Relaxed point defects in Cd3LiInMgO6 (Fdd2)

Each is one defect in a periodic cell, named by the atoms that it adds and removes. Nearby atoms may have rearranged, and its site needn't be the most stable one. Unless it was free, the lattice is the bulk crystal's, which may come from another functional.

One O vacancy (Cd24In8Li8Mg8O47, charge +2), loosely relaxed in r2SCAN:
95
Lattice="0 -4.4961 -9.6588 6.488 -8.9922 0 -6.488 -8.9922 0" pbc="T T T"
O 3.356 -15.706 -9.654
O -0.157 -6.849 -9.657
O -3.088 -15.679 -9.648
Cd -0.01 -13.476 -9.629
O 3.11 -11.316 -9.639
O 0.133 -11.15 -9.645
Cd -3.18 -8.981 -9.569
Cd 3.248 -8.999 -9.63
Cd -0.019 -4.52 -9.63
Li -3.212 -13.587 -9.462
Li 3.241 -13.434 -9.486
Li -0.139 -17.967 -9.375
Li 0.054 -9 -9.417
Mg -1.633 -15.738 -8.062
O -4.793 -13.371 -8.063
Mg -4.868 -11.221 -8.083
Cd -1.609 -11.246 -8.061
Mg 1.625 -11.234 -8.066
Cd 4.868 -11.242 -8.073
Cd 1.621 -6.752 -8.077
Mg -1.607 -6.747 -8.058
O 1.561 -18.071 -8.046
O -1.553 -17.879 -8.006
Cd 1.618 -15.727 -8.045
O -1.693 -13.595 -8.041
O 4.8 -13.597 -8.045
O 1.682 -13.382 -8.005
O 1.561 -9.103 -8.009
O -1.548 -8.89 -7.989
O 0.105 -20.147 -6.58
O -0.113 -15.804 -6.555
O -3.141 -15.662 -6.578
O -3.35 -11.31 -6.589
O 3.151 -11.322 -6.556
O 0.11 -11.171 -6.555
O -0.099 -6.82 -6.57
O 3.356 -15.654 -6.546
In -3.25 -13.492 -6.464
In 3.251 -13.486 -6.476
In 0.007 -17.976 -6.44
Cd -0.004 -13.484 -6.398
Cd -3.244 -8.991 -6.376
In 0.011 -8.994 -6.435
Cd 3.242 -8.989 -6.386
Cd 0.024 -4.502 -6.415
O 4.769 -13.414 -4.873
O -1.478 -18.063 -4.809
O 1.486 -17.908 -4.807
Cd -1.643 -15.746 -4.807
O -4.725 -13.563 -4.836
O -1.764 -13.417 -4.84
Cd -4.857 -11.251 -4.807
Cd 1.627 -11.223 -4.81
Li 4.968 -11.219 -4.79
O -1.478 -9.067 -4.798
O 1.482 -8.913 -4.802
Cd -1.609 -6.754 -4.808
Li 1.622 -15.715 -4.655
O 1.776 -13.546 -4.745
Li -1.66 -11.251 -4.716
Li 1.628 -6.731 -4.692
Mg 3.397 -13.464 -3.415
Mg -0.015 -18.039 -3.263
Mg -3.242 -13.494 -3.26
Cd -0.048 -13.482 -3.314
Cd -3.231 -9.019 -3.257
O 0.104 -15.77 -3.151
O -3.167 -11.363 -3.191
Mg 0.002 -8.97 -3.242
Cd 3.24 -8.986 -3.247
O 0.043 -6.824 -3.182
O 3.189 -6.636 -3.184
Cd 0.016 -4.501 -3.24
O -0.095 -2.185 -3.207
O 3.213 -11.407 -3.111
O -0.02 -11.192 -3.141
O -3.384 -6.533 -3.113
O -1.519 -9.065 -1.751
O 4.978 -9.077 -1.757
O -4.994 -9.001 -1.773
O -1.857 -4.431 -1.771
O -1.668 -13.422 -1.739
O 1.503 -8.886 -1.742
O 1.749 -4.575 -1.748
In 1.621 -15.914 -1.613
Cd -1.631 -15.74 -1.557
Cd -4.87 -11.282 -1.558
In 4.859 -11.254 -1.626
In -1.622 -11.246 -1.621
Cd -1.617 -6.736 -1.553
In 1.624 -6.733 -1.617
Cd 1.619 -11.133 -1.52
O 0.179 -15.603 -0.047
O -0.1 -11.348 -0.013
O -3.42 -6.731 -0.032

One O vacancy (Cd24In8Li8Mg8O47), loosely relaxed in r2SCAN:
95
Lattice="0 -4.4961 -9.6588 6.488 -8.9922 0 -6.488 -8.9922 0" pbc="T T T"
O -3.089 -15.652 -9.653
Cd -3.227 -17.98 -9.643
O -0.134 -15.818 -9.64
O 3.392 -15.654 -9.646
Cd -6.478 -13.473 -9.631
Cd 0.005 -13.487 -9.627
Cd -3.248 -8.987 -9.614
O -0.129 -6.795 -9.644
Li -0.016 -17.977 -9.483
Li -3.223 -13.492 -9.478
Li 3.257 -13.478 -9.515
Li -0.018 -8.987 -9.506
Mg -1.61 -15.726 -8.064
Cd 1.614 -15.726 -8.073
O 1.692 -13.375 -8.052
Mg -4.864 -11.24 -8.08
Cd -1.618 -11.241 -8.075
Mg 1.613 -11.223 -8.099
Cd 4.868 -11.232 -8.09
Mg -1.621 -6.734 -8.07
Cd 1.625 -6.744 -8.073
O 1.554 -18.09 -8.02
O -1.551 -17.87 -8.018
O -1.637 -13.594 -7.97
O 4.798 -13.592 -7.998
O -4.79 -13.384 -8.022
O 1.553 -9.079 -8.04
O -1.571 -8.862 -8.01
O 0.103 -20.167 -6.573
O -3.137 -15.671 -6.576
O -3.364 -11.309 -6.585
O 3.139 -11.292 -6.6
O 0.094 -11.135 -6.62
O -0.113 -6.816 -6.56
In -0.003 -17.995 -6.453
O -0.086 -15.821 -6.544
O 3.316 -15.641 -6.543
In -3.236 -13.487 -6.451
In 3.223 -13.462 -6.466
In 0.004 -8.997 -6.451
Cd -3.24 -8.998 -6.389
Cd 3.232 -8.998 -6.388
Cd -0.006 -4.496 -6.384
Cd 0.085 -13.477 -6.29
O -1.476 -18.066 -4.816
O 1.485 -17.925 -4.814
Cd -1.626 -15.728 -4.806
O -4.749 -13.565 -4.829
O -1.815 -13.41 -4.818
O 4.663 -13.409 -4.794
Cd 1.592 -11.406 -4.817
Cd -4.858 -11.245 -4.804
O -1.492 -9.062 -4.815
O 1.483 -9.001 -4.82
Cd -1.63 -6.741 -4.805
Li 1.586 -15.96 -4.656
Li 4.872 -11.228 -4.659
Li 1.62 -6.75 -4.668
Li -1.632 -11.233 -4.649
Mg -3.231 -13.489 -3.253
Cd 0.062 -13.467 -3.343
Mg 0.009 -9.003 -3.253
Cd 3.236 -9.012 -3.257
Mg -0.007 -18 -3.246
O 0.087 -15.832 -3.211
O 3.323 -11.363 -3.168
O -3.182 -11.339 -3.183
O -0.083 -11.11 -3.164
Cd -3.23 -8.993 -3.229
O 0.064 -6.846 -3.198
O 3.173 -6.651 -3.201
O -3.342 -6.586 -3.237
Cd 0.025 -4.496 -3.239
O -0.068 -2.154 -3.185
Mg 3.371 -13.468 -3.13
O 1.774 -13.553 -1.784
O -1.684 -13.419 -1.773
O -4.976 -8.908 -1.761
O 1.76 -4.564 -1.753
O -1.513 -9.052 -1.734
O 4.979 -9.053 -1.744
O 1.516 -8.914 -1.748
O -1.671 -4.426 -1.689
Cd -1.614 -15.722 -1.582
In 1.626 -15.722 -1.632
Cd -4.858 -11.233 -1.554
In -1.609 -11.245 -1.618
Cd 1.617 -11.234 -1.56
In 4.883 -11.222 -1.601
Cd -1.615 -6.758 -1.558
In 1.632 -6.744 -1.627
O 0.15 -15.65 0.001
O -3.374 -6.817 -0.005
O 3.116 -6.815 -0.003
O 0.146 -6.659 -0.009

One O vacancy (Cd24In8Li8Mg8O47, charge +1, atomic moments summing to 0.6 μB), loosely relaxed in r2SCAN:
95
Lattice="0 -4.4961 -9.6588 6.488 -8.9922 0 -6.488 -8.9922 0" pbc="T T T"
O 0.162 -20.222 -9.626
O -0.15 -15.802 -9.645
O -3.121 -15.645 -9.646
O 3.386 -15.649 -9.647
Cd 0.024 -13.485 -9.621
O -3.421 -11.366 -9.624
O 3.102 -11.32 -9.649
O 0.133 -11.16 -9.646
Cd -3.232 -8.984 -9.642
Cd 3.231 -8.993 -9.624
O -0.144 -6.809 -9.64
Cd -0.001 -4.519 -9.626
Li -0.047 -17.892 -9.534
Li 3.209 -13.482 -9.51
Li -0.012 -9.031 -9.489
Mg -1.633 -15.732 -8.077
Cd 1.623 -15.717 -8.061
Cd -1.639 -11.249 -8.072
Mg 1.616 -11.231 -8.07
Cd 4.852 -11.24 -8.071
Mg -4.895 -11.056 -8.121
Mg -1.631 -6.742 -8.068
Cd 1.605 -6.722 -8.07
O 1.553 -18.033 -8.024
O -1.565 -17.876 -8.015
O -1.723 -13.593 -8.027
O 4.821 -13.591 -8
O 1.69 -13.375 -8.01
O 1.55 -9.082 -8.01
O -1.576 -8.897 -8.003
O -3.458 -11.397 -6.676
O 0.142 -20.178 -6.633
O -0.133 -15.799 -6.57
O -3.154 -15.652 -6.577
O 3.355 -15.659 -6.565
O 3.125 -11.315 -6.566
O 0.089 -11.172 -6.566
O -0.107 -6.819 -6.564
In -0.015 -17.977 -6.45
In -3.207 -13.509 -6.406
Cd 0.008 -13.488 -6.384
In 3.249 -13.486 -6.44
Cd -3.247 -8.991 -6.379
In -0.006 -8.997 -6.442
Cd 3.236 -8.996 -6.379
Cd 0.007 -4.498 -6.399
O -1.483 -18.075 -4.825
O 1.479 -17.923 -4.833
Cd -1.615 -15.752 -4.786
O -4.738 -13.566 -4.848
O 1.761 -13.565 -4.812
O -1.756 -13.412 -4.807
O 4.741 -13.408 -4.821
Cd -4.874 -11.248 -4.815
Cd 1.617 -11.24 -4.795
O -1.494 -9.083 -4.812
O 1.475 -8.92 -4.814
Cd -1.625 -6.744 -4.798
Li 1.629 -15.725 -4.656
Li 1.607 -6.76 -4.671
Li -1.556 -11.235 -4.6
Li 4.827 -11.246 -4.628
Cd -3.252 -9.001 -3.255
Mg -0.002 -17.996 -3.246
O 0.069 -15.85 -3.179
Mg -3.23 -13.495 -3.227
Cd 0.011 -13.498 -3.235
Mg 3.246 -13.49 -3.247
O -3.17 -11.357 -3.196
O 3.306 -11.348 -3.181
O -0.072 -11.128 -3.173
Mg -0.005 -8.989 -3.232
Cd 3.24 -8.993 -3.236
O 0.058 -6.855 -3.18
O -3.303 -6.645 -3.179
O 3.18 -6.638 -3.193
Cd 0.001 -4.496 -3.237
O -0.066 -2.15 -3.189
O 1.742 -4.572 -1.751
O 1.731 -13.573 -1.726
O -1.71 -13.423 -1.712
O -1.566 -9.061 -1.68
O 4.983 -9.065 -1.74
O -4.965 -8.935 -1.732
O 1.505 -8.918 -1.736
O -1.726 -4.42 -1.731
In 1.626 -15.755 -1.622
Cd -1.624 -15.745 -1.552
In -1.621 -11.251 -1.619
Cd -4.87 -11.248 -1.562
Cd 1.624 -11.242 -1.55
In 4.864 -11.237 -1.62
Cd -1.62 -6.724 -1.556
In 1.623 -6.742 -1.62
Li -2.957 -9.013 -0.112

One O vacancy (Cd24In8Li8Mg8O47, charge +2), loosely relaxed in HSE06:
95
Lattice="0 -4.4961 -9.6588 6.488 -8.9922 0 -6.488 -8.9922 0" pbc="T T T"
O -0.152 -15.785 -9.651
O 3.396 -15.647 -9.653
O 0.164 -20.259 -9.621
O -3.151 -15.638 -9.643
Cd 0.034 -13.485 -9.626
O -3.415 -11.353 -9.628
Cd -3.227 -8.973 -9.635
Cd 3.24 -9.001 -9.633
O -0.104 -6.755 -9.631
Li -0.048 -17.884 -9.521
Li 3.206 -13.482 -9.504
Li -0.018 -9.047 -9.485
Mg -1.634 -15.723 -8.084
Cd 1.624 -15.712 -8.051
Mg 1.615 -11.253 -8.073
Cd -1.637 -11.248 -8.071
Cd 4.846 -11.231 -8.065
Mg -4.894 -11.012 -8.137
Cd 1.615 -6.857 -8.092
Mg -1.622 -6.734 -8.07
O 1.551 -18.011 -8.002
O -1.571 -17.877 -8.002
O -1.727 -13.581 -8.019
O 4.875 -13.577 -7.977
O 1.705 -13.394 -8.008
O 1.55 -9.124 -8.006
O -1.568 -8.896 -7.99
O 0.154 -20.192 -6.652
O -3.483 -11.441 -6.708
O -0.148 -15.802 -6.567
O -3.198 -15.604 -6.62
O 3.374 -15.64 -6.569
O 3.126 -11.332 -6.567
O 0.082 -11.18 -6.566
O -0.071 -6.793 -6.598
In -0.023 -17.973 -6.444
Cd 0.032 -13.494 -6.385
In 3.241 -13.485 -6.423
Cd -3.242 -8.974 -6.383
In -0.009 -9.01 -6.439
Cd 3.239 -9.01 -6.383
In -3.111 -13.489 -6.341
Cd -0.072 -4.48 -6.311
O 1.488 -17.936 -4.85
O -4.757 -13.558 -4.926
O -1.496 -18.066 -4.843
Cd -1.607 -15.762 -4.782
O 1.752 -13.562 -4.809
O -1.709 -13.425 -4.766
O 4.719 -13.422 -4.795
Cd -4.872 -11.245 -4.823
Cd 1.612 -11.245 -4.797
O -1.503 -9.065 -4.831
O 1.48 -8.922 -4.842
Cd -1.628 -6.748 -4.794
Li 1.605 -6.756 -4.668
Li 1.624 -15.723 -4.631
Li -1.539 -11.227 -4.572
Li 4.808 -11.244 -4.606
Mg -0.002 -17.999 -3.26
O 0.068 -15.849 -3.158
Mg -3.218 -13.492 -3.215
Cd 0.031 -13.496 -3.203
Mg 3.234 -13.49 -3.232
O -3.17 -11.35 -3.2
O 3.294 -11.342 -3.173
O -0.068 -11.128 -3.158
Cd -3.257 -9 -3.245
Mg -0.002 -8.986 -3.239
Cd 3.218 -8.993 -3.246
O 0.057 -6.839 -3.188
O -3.304 -6.658 -3.162
O 3.178 -6.636 -3.205
Cd -0.004 -4.5 -3.218
O -0.069 -2.164 -3.184
O 4.957 -9.076 -1.787
O 1.746 -4.578 -1.763
O 1.735 -13.58 -1.701
O -1.709 -13.414 -1.703
O -1.564 -9.071 -1.686
O -4.977 -8.935 -1.711
O 1.5 -8.907 -1.747
O -1.72 -4.409 -1.711
In 1.631 -15.757 -1.613
Cd -1.632 -15.738 -1.572
In -1.625 -11.251 -1.615
Cd -4.861 -11.249 -1.586
In 4.853 -11.24 -1.627
Cd -1.616 -6.726 -1.566
In 1.623 -6.745 -1.628
Cd 1.627 -11.236 -1.549
Li -2.921 -9.003 -0.129
Cd 6.387 -8.994 -0.055
O 3.115 -6.822 -0.01
O 0.128 -6.681 -0.005

One O vacancy (Cd24In8Li8Mg8O47, charge +1, atomic moments summing to 0.6 μB), relaxed in HSE06:
95
Lattice="0 -4.4961 -9.6588 6.488 -8.9922 0 -6.488 -8.9922 0" pbc="T T T"
O -0.145 -15.796 -9.654
O -3.127 -15.651 -9.652
O 3.38 -15.66 -9.657
O 0.129 -11.166 -9.656
O 0.158 -20.233 -9.635
Cd 0.03 -13.484 -9.627
O -3.414 -11.351 -9.637
Cd -3.231 -8.983 -9.646
Cd 3.23 -8.992 -9.628
O -0.14 -6.806 -9.648
Cd -0.017 -4.518 -9.646
Li -0.051 -17.891 -9.515
Li 3.216 -13.482 -9.493
Li -0.009 -9.027 -9.47
Mg -1.632 -15.731 -8.078
Cd 1.621 -15.717 -8.057
Cd -1.639 -11.249 -8.07
Mg 1.616 -11.236 -8.072
Cd 4.849 -11.237 -8.067
Mg -4.896 -11.045 -8.126
Mg -1.635 -6.743 -8.071
Cd 1.605 -6.739 -8.067
O 1.555 -18.025 -8.014
O -1.566 -17.882 -8.009
O -1.72 -13.586 -8.019
O 4.82 -13.584 -7.998
O 1.689 -13.385 -8.006
O 1.551 -9.078 -8.003
O -1.579 -8.907 -7.997
O -3.462 -11.411 -6.685
O 0.14 -20.175 -6.637
O -0.134 -15.805 -6.57
O 3.353 -15.651 -6.567
O -3.16 -15.638 -6.584
O 3.123 -11.32 -6.571
O 0.089 -11.168 -6.57
O -0.112 -6.824 -6.57
In -0.017 -17.976 -6.447
In -3.181 -13.502 -6.386
Cd 0.017 -13.49 -6.388
In 3.246 -13.484 -6.437
Cd -3.245 -8.984 -6.383
In -0.008 -8.999 -6.44
Cd 3.236 -8.997 -6.384
Cd -0.008 -4.497 -6.394
O -4.741 -13.56 -4.862
O -1.489 -18.065 -4.832
O 1.486 -17.934 -4.845
Cd -1.612 -15.756 -4.787
O 1.758 -13.555 -4.817
O -1.738 -13.42 -4.804
O 4.742 -13.417 -4.828
Cd -4.875 -11.248 -4.819
Cd 1.618 -11.239 -4.8
O -1.502 -9.075 -4.82
O 1.479 -8.927 -4.824
Cd -1.626 -6.745 -4.8
Li 1.608 -6.761 -4.654
Li 1.629 -15.725 -4.642
Li -1.557 -11.231 -4.581
Li 4.829 -11.247 -4.615
Mg 0 -17.997 -3.247
O 0.068 -15.843 -3.173
Mg -3.232 -13.494 -3.225
Cd 0.017 -13.497 -3.219
Mg 3.244 -13.489 -3.245
O -3.174 -11.349 -3.191
O 3.304 -11.339 -3.178
O -0.071 -11.133 -3.166
Cd -3.251 -9.001 -3.249
Mg -0.002 -8.987 -3.234
Cd 3.238 -8.992 -3.233
O 0.057 -6.847 -3.176
O -3.305 -6.653 -3.176
O 3.182 -6.646 -3.188
Cd -0.001 -4.497 -3.234
O -0.065 -2.158 -3.185
O 1.74 -4.576 -1.754
O 1.734 -13.578 -1.725
O -1.711 -13.419 -1.716
O -1.562 -9.067 -1.681
O 4.982 -9.072 -1.748
O -4.967 -8.931 -1.732
O 1.508 -8.91 -1.74
O -1.729 -4.417 -1.737
In 1.627 -15.753 -1.621
Cd -1.625 -15.745 -1.556
Cd -4.869 -11.251 -1.569
In -1.622 -11.253 -1.617
Cd 1.624 -11.241 -1.555
In 4.862 -11.239 -1.621
Cd -1.618 -6.724 -1.563
In 1.623 -6.741 -1.62
Li -2.947 -9.014 -0.104
O 3.106 -6.814 0.001

One O vacancy (Cd24In8Li8Mg8O47), relaxed in HSE06:
95
Lattice="0 -4.4961 -9.6588 6.488 -8.9922 0 -6.488 -8.9922 0" pbc="T T T"
O -0.136 -15.803 -9.656
Cd -3.23 -8.991 -9.652
O 0.153 -20.197 -9.647
Cd -6.406 -13.524 -9.568
Cd 0.034 -13.486 -9.626
O -3.413 -11.352 -9.643
O 3.098 -11.298 -9.648
O 0.129 -11.165 -9.649
Cd 3.221 -8.978 -9.618
Li -0.033 -17.921 -9.49
Li 3.266 -13.486 -9.479
Li 0.017 -8.971 -9.447
Mg -1.625 -15.74 -8.075
Cd 1.623 -15.717 -8.061
Cd -1.639 -11.249 -8.065
Mg 1.614 -11.226 -8.072
Cd 4.853 -11.246 -8.066
Mg -4.897 -11.065 -8.116
Mg -1.646 -6.752 -8.078
O 1.552 -18.032 -8.023
O -1.556 -17.887 -8.016
O -1.719 -13.588 -8.026
O 4.755 -13.589 -8.026
O 1.67 -13.377 -7.996
O 1.548 -9.035 -8.002
O -1.592 -8.918 -8.004
Cd 1.603 -6.592 -8.04
O -3.448 -11.384 -6.663
O 0.128 -20.153 -6.62
O -0.118 -15.805 -6.572
O -3.113 -15.673 -6.556
O 3.333 -15.657 -6.563
O 3.118 -11.305 -6.575
O 0.096 -11.156 -6.573
O -0.159 -6.857 -6.553
Cd 0.069 -4.512 -6.499
In -0.018 -17.973 -6.442
In -3.243 -13.514 -6.423
Cd -0.003 -13.484 -6.389
In 3.251 -13.48 -6.444
Cd -3.247 -8.987 -6.383
In -0.006 -8.991 -6.444
Cd 3.231 -8.984 -6.39
O 4.765 -13.409 -4.862
O -1.487 -18.062 -4.818
O 1.487 -17.928 -4.843
Cd -1.616 -15.746 -4.786
O -4.727 -13.561 -4.801
O 1.76 -13.545 -4.82
O -1.757 -13.41 -4.835
Cd -4.88 -11.252 -4.811
Cd 1.622 -11.232 -4.803
O -1.502 -9.083 -4.81
O 1.479 -8.929 -4.813
Cd -1.624 -6.735 -4.805
Li 1.632 -15.734 -4.657
Li 4.86 -11.252 -4.634
Li -1.59 -11.242 -4.598
Li 1.612 -6.762 -4.619
Mg 3.245 -13.488 -3.256
Cd -3.247 -9.002 -3.25
Cd -0.001 -4.493 -3.253
Mg -0.002 -17.996 -3.237
O 0.066 -15.837 -3.182
Mg -3.245 -13.493 -3.233
Cd 0.006 -13.498 -3.23
O -3.179 -11.345 -3.18
O 3.309 -11.335 -3.181
O -0.072 -11.139 -3.168
Mg -0.004 -8.988 -3.238
Cd 3.255 -8.992 -3.222
O 0.059 -6.853 -3.168
O 3.183 -6.655 -3.171
O -3.307 -6.65 -3.187
O -0.066 -2.151 -3.185
O -4.97 -8.925 -1.753
O -1.747 -4.425 -1.772
O 1.733 -13.576 -1.741
O -1.72 -13.426 -1.735
O -1.554 -9.066 -1.68
O 4.999 -9.066 -1.709
O 1.508 -8.914 -1.742
O 1.733 -4.576 -1.742
In 1.624 -15.75 -1.627
In -1.622 -11.259 -1.617
Cd 1.625 -11.245 -1.56
In 4.867 -11.238 -1.617
Cd -1.616 -6.72 -1.564
In 1.621 -6.737 -1.611
Cd -1.619 -15.751 -1.54
Cd -4.878 -11.252 -1.55
Li -2.946 -9.021 -0.066
O -3.103 -11.164 -0.001
O 3.362 -11.177 -0.004
O -0.173 -2.369 -0.013
